Relaxed crystal structures

Mg2HfTa3N6 (P63/mcm), relaxed in r2SCAN:
{"group": "P6_3/mcm", "cell": {"a": 5.251, "c": 10.53}, "sites": [["Mg", "4d", "1/3", "2/3", 0], ["Hf", "2b", 0, 0, 0], ["Ta", "6g", 0.3416, 0, 0.25], ["N", "12k", 0.333, 0, 0.624]]}

Ta10Si6N (Pmma), no spin, relaxed in r2SCAN:
{"group": "Pmma", "cell": {"a": 5.298, "b": 12.922, "c": 7.474}, "sites": [["Ta", "2e", 0.25, 0, 0.2353], ["Ta", "4k", 0.25, 0.1186, 0.8816], ["Ta", "2f", 0.25, 0.5, 0.7462], ["Ta", "4k", 0.25, 0.6212, 0.3771], ["Ta", "4g", 0, 0.3328, 0], ["Ta", "4h", 0, 0.8336, 0.5], ["Si", "2e", 0.25, 0, 0.5949], ["Si", "4k", 0.25, 0.3021, 0.6978], ["Si", "2f", 0.25, 0.5, 0.1016], ["Si", "4k", 0.25, 0.7972, 0.203], ["N", "2a", 0, 0, 0]]}
